Relaxed structures from a DFT study of the gas-phase abstraction Ti(CH3)Cl3 + H → Ti(CH3)Cl2 + HCl

They can include metastable forms and fragments. Learned potentials proposed many of the starting structures.

A free molecule (1 C, 2 Cl, 3 H and 1 Ti atoms, doublet), relaxed in ωB97X-D3(BJ):
7
pbc="F F F"
Ti 0.629 -0.681 0.518
C -0.593 0.636 -0.478
H -0.735 1.526 0.164
H -1.58 0.189 -0.685
H -0.126 0.961 -1.424
Cl -0.396 -2.276 1.659
Cl 2.8 -0.356 0.246

The products' complex (1 C, 3 Cl, 4 H and 1 Ti atoms, doublet), relaxed in ωB97X-D3(BJ):
9
pbc="F F F"
Ti 0.329 -0.206 0.664
C -0.076 -0.721 -1.282
H -0.788 -0.037 -1.774
H -0.513 -1.737 -1.283
H 0.868 -0.745 -1.857
Cl 0.381 2.319 0.753
Cl -1.658 0.055 1.8
Cl 2.196 -0.993 1.589
H -0.74 2.066 1.389

The reactants' complex (1 C, 3 Cl, 4 H and 1 Ti atoms, doublet), relaxed in ωB97X-D3(BJ):
9
pbc="F F F"
Ti 0.044 -0.034 0.468
C -0.134 0.109 -1.532
H -0.93 0.836 -1.757
H -0.394 -0.886 -1.928
H 0.831 0.449 -1.941
Cl 0.549 1.986 1.095
Cl -1.912 -0.716 1.13
Cl 1.634 -1.49 0.75
H 0.312 -0.255 3.714
